Relaxed surfaces of Hf3GeN2 (P63/mmc)

Miller indices refer to the conventional cell with roughly a = 3.2 Å, c = 19.1 Å. A slab's termination, or an adsorbate's site, needn't be the most stable one. Unless it was free, the lattice is the bulk crystal's, which may come from another functional.

A (10-10) slab (8 Ge, 24 Hf and 16 N atoms), relaxed in r2SCAN with the first 32 atoms held:
48
Lattice="3.1819 0 0 0 19.0341 0 0 0 28.778" pbc="T T F"
Hf 0 2.626 11.174
Hf 0 6.891 11.174
N 0 10.799 11.174
N 0 17.752 11.174
N 1.591 1.282 12.093
N 1.591 8.235 12.093
Hf 1.591 12.143 12.093
Hf 1.591 16.408 12.093
Hf 0 0 13.011
Ge 0 4.759 13.011
Hf 0 9.517 13.011
Ge 0 14.276 13.011
Hf 1.591 2.626 13.93
Hf 1.591 6.891 13.93
N 1.591 10.799 13.93
N 1.591 17.752 13.93
N 0 1.282 14.848
N 0 8.235 14.848
Hf 0 12.143 14.848
Hf 0 16.408 14.848
Hf 1.591 0 15.767
Ge 1.591 4.759 15.767
Hf 1.591 9.517 15.767
Ge 1.591 14.276 15.767
Hf 0 2.626 16.685
Hf 0 6.891 16.685
N 0 10.799 16.685
N 0 17.752 16.685
N 1.591 1.282 17.604
N 1.591 8.235 17.604
Hf 1.591 12.143 17.604
Hf 1.591 16.408 17.604
Ge 0 4.759 7.632
Hf 1.591 2.62 8.562
Hf 1.591 6.897 8.562
N 0 1.227 9.255
N 0 8.29 9.255
Hf 1.591 0.093 10.324
Ge 1.591 4.759 10.253
Hf 1.591 9.424 10.324
Hf 0 9.61 18.454
Ge 0 14.276 18.525
Hf 0 18.941 18.454
N 1.591 10.744 19.523
N 1.591 17.807 19.523
Hf 0 12.137 20.216
Hf 0 16.414 20.216
Ge 1.591 14.276 21.146

A (10-10) slab (8 Ge, 24 Hf and 16 N atoms), relaxed in r2SCAN with the first 24 atoms held:
48
Lattice="3.1819 0 0 0 19.0341 0 0 0 28.778" pbc="T T F"
Ge 0 4.759 6.382
Hf 1.591 2.62 7.312
Hf 1.591 6.897 7.312
N 0 1.227 8.005
N 0 8.29 8.005
Ge 1.591 4.759 9.003
Hf 1.591 0.093 9.074
Hf 1.591 9.424 9.074
Hf 0 2.626 9.924
Hf 0 6.891 9.924
N 0 10.799 9.924
N 0 17.752 9.924
N 1.591 1.282 10.843
N 1.591 8.235 10.843
Hf 1.591 12.143 10.843
Hf 1.591 16.408 10.843
Hf 0 0 11.761
Ge 0 4.759 11.761
Hf 0 9.517 11.761
Ge 0 14.276 11.761
Hf 1.591 2.626 12.68
Hf 1.591 6.891 12.68
N 1.591 10.799 12.68
N 1.591 17.752 12.68
Hf 0 12.132 13.62
Hf 0 16.419 13.62
N 0 1.334 13.665
N 0 8.183 13.665
Hf 1.591 0.001 14.487
Hf 1.591 9.516 14.487
Ge 1.591 14.276 14.494
Ge 1.591 4.759 14.904
Hf 0 2.555 15.472
Hf 0 6.962 15.472
N 0 10.765 15.453
N 0 17.787 15.453
Hf 1.591 12.143 16.32
Hf 1.591 16.408 16.32
N 1.591 1.274 16.42
N 1.591 8.243 16.42
Hf 0 9.618 17.224
Ge 0 14.276 17.233
Hf 0 18.933 17.224
N 1.591 10.774 18.271
N 1.591 17.777 18.271
Hf 0 12.162 18.946
Hf 0 16.389 18.946
Ge 1.591 14.276 19.881

A (10-10) slab with F added as an adsorbate (1 F, 16 Ge, 48 Hf and 32 N atoms), relaxed in r2SCAN with the first 48 atoms held:
97
Lattice="6.3638 0 0 0 19.0341 0 0 0 28.778" pbc="T T F"
Ge 0 4.759 6.382
Ge 3.182 4.759 6.382
Hf 1.591 2.62 7.312
Hf 4.773 2.62 7.312
Hf 1.591 6.897 7.312
Hf 4.773 6.897 7.312
N 0 1.227 8.005
N 3.182 1.227 8.005
N 0 8.29 8.005
N 3.182 8.29 8.005
Ge 1.591 4.759 9.003
Ge 4.773 4.759 9.003
Hf 1.591 0.093 9.074
Hf 4.773 0.093 9.074
Hf 1.591 9.424 9.074
Hf 4.773 9.424 9.074
Hf 0 2.626 9.924
Hf 3.182 2.626 9.924
Hf 0 6.891 9.924
Hf 3.182 6.891 9.924
N 0 10.799 9.924
N 3.182 10.799 9.924
N 0 17.752 9.924
N 3.182 17.752 9.924
N 1.591 1.282 10.843
N 4.773 1.282 10.843
N 1.591 8.235 10.843
N 4.773 8.235 10.843
Hf 1.591 12.143 10.843
Hf 4.773 12.143 10.843
Hf 1.591 16.408 10.843
Hf 4.773 16.408 10.843
Hf 0 0 11.761
Hf 3.182 0 11.761
Ge 0 4.759 11.761
Ge 3.182 4.759 11.761
Hf 0 9.517 11.761
Hf 3.182 9.517 11.761
Ge 0 14.276 11.761
Ge 3.182 14.276 11.761
Hf 1.591 2.626 12.68
Hf 4.773 2.626 12.68
Hf 1.591 6.891 12.68
Hf 4.773 6.891 12.68
N 1.591 10.799 12.68
N 4.773 10.799 12.68
N 1.591 17.752 12.68
N 4.773 17.752 12.68
Hf 0 12.131 13.602
Hf 3.182 12.125 13.626
Hf 0 16.421 13.615
Hf 3.182 16.42 13.616
N 0 1.335 13.665
N 3.182 1.336 13.665
N 0 8.179 13.681
N 3.182 8.185 13.684
Hf 1.591 0.003 14.485
Hf 4.773 0.002 14.485
Hf 1.573 9.534 14.51
Hf 4.791 9.534 14.511
Ge 1.587 14.27 14.493
Ge 4.777 14.27 14.492
Ge 1.593 4.757 14.889
Ge 4.771 4.757 14.889
Hf 0 2.555 15.469
Hf 3.182 2.554 15.47
Hf 0 6.954 15.478
Hf 3.182 6.961 15.473
N 0 10.741 15.482
N 3.182 10.752 15.467
N 0 17.792 15.452
N 3.181 17.791 15.452
Hf 1.574 12.121 16.3
Hf 4.79 12.121 16.3
Hf 1.591 16.411 16.308
Hf 4.773 16.411 16.308
N 1.59 1.275 16.418
N 4.773 1.276 16.419
N 1.607 8.242 16.384
N 4.758 8.241 16.385
Hf 3.183 9.609 17.235
Ge 0.001 14.27 17.209
Ge 3.182 14.265 17.198
Hf 0 18.933 17.224
Hf 3.181 18.933 17.225
Hf 0.001 9.441 17.451
N 1.602 10.804 18.246
N 4.763 10.804 18.246
N 1.592 17.767 18.262
N 4.771 17.768 18.263
Hf 0 12.175 18.927
Hf 3.182 12.184 18.928
Hf 0 16.375 18.925
Hf 3.182 16.366 18.923
F 0.001 8.252 18.989
Ge 1.585 14.268 19.877
Ge 4.779 14.268 19.879

A (10-10) slab with F added as an adsorbate (1 F, 16 Ge, 48 Hf and 32 N atoms), relaxed in r2SCAN with the first 48 atoms held:
97
Lattice="6.3638 0 0 0 19.0341 0 0 0 28.778" pbc="T T F"
Ge 0 4.759 6.382
Ge 3.182 4.759 6.382
Hf 1.591 2.62 7.312
Hf 4.773 2.62 7.312
Hf 1.591 6.897 7.312
Hf 4.773 6.897 7.312
N 0 1.227 8.005
N 3.182 1.227 8.005
N 0 8.29 8.005
N 3.182 8.29 8.005
Ge 1.591 4.759 9.003
Ge 4.773 4.759 9.003
Hf 1.591 0.093 9.074
Hf 4.773 0.093 9.074
Hf 1.591 9.424 9.074
Hf 4.773 9.424 9.074
Hf 0 2.626 9.924
Hf 3.182 2.626 9.924
Hf 0 6.891 9.924
Hf 3.182 6.891 9.924
N 0 10.799 9.924
N 3.182 10.799 9.924
N 0 17.752 9.924
N 3.182 17.752 9.924
N 1.591 1.282 10.843
N 4.773 1.282 10.843
N 1.591 8.235 10.843
N 4.773 8.235 10.843
Hf 1.591 12.143 10.843
Hf 4.773 12.143 10.843
Hf 1.591 16.408 10.843
Hf 4.773 16.408 10.843
Hf 0 0 11.761
Hf 3.182 0 11.761
Ge 0 4.759 11.761
Ge 3.182 4.759 11.761
Hf 0 9.517 11.761
Hf 3.182 9.517 11.761
Ge 0 14.276 11.761
Ge 3.182 14.276 11.761
Hf 1.591 2.626 12.68
Hf 4.773 2.626 12.68
Hf 1.591 6.891 12.68
Hf 4.773 6.891 12.68
N 1.591 10.799 12.68
N 4.773 10.799 12.68
N 1.591 17.752 12.68
N 4.773 17.752 12.68
Hf 0 12.136 13.635
Hf 3.182 12.13 13.618
Hf 0 16.413 13.626
Hf 3.182 16.418 13.615
N 0 1.328 13.664
N 3.182 1.33 13.665
N 0 8.189 13.674
N 3.182 8.185 13.676
Hf 1.592 9.533 14.491
Hf 4.772 9.533 14.491
Ge 1.588 14.274 14.519
Ge 4.775 14.274 14.519
Hf 1.593 19.026 14.485
Hf 4.77 19.026 14.485
Ge 1.604 4.761 14.899
Ge 4.759 4.761 14.899
N 0 17.788 15.446
Hf 3.182 2.539 15.474
Hf 0 2.556 15.461
Hf 0 6.955 15.464
Hf 3.182 6.978 15.484
N 0 10.774 15.476
N 3.182 10.783 15.463
N 3.182 17.76 15.463
Hf 1.591 12.162 16.332
Hf 4.773 12.162 16.332
Hf 1.574 16.393 16.33
Hf 4.79 16.393 16.33
N 1.588 1.277 16.414
N 4.776 1.277 16.414
N 1.591 8.247 16.417
N 4.773 8.247 16.417
Hf 0 9.595 17.204
Hf 3.182 9.649 17.233
Ge 3.182 14.272 17.184
Hf 0 18.947 17.208
Hf 3.182 18.907 17.238
Ge 0 14.217 17.454
N 1.595 10.799 18.247
N 4.768 10.799 18.247
N 1.607 17.779 18.275
N 4.757 17.779 18.275
Hf 3.182 12.267 18.903
Hf 3.182 16.3 18.93
Hf 0 16.488 18.954
Hf 0 11.848 19.283
Ge 1.374 14.253 19.924
Ge 4.99 14.253 19.924
F 0 10.799 20.898
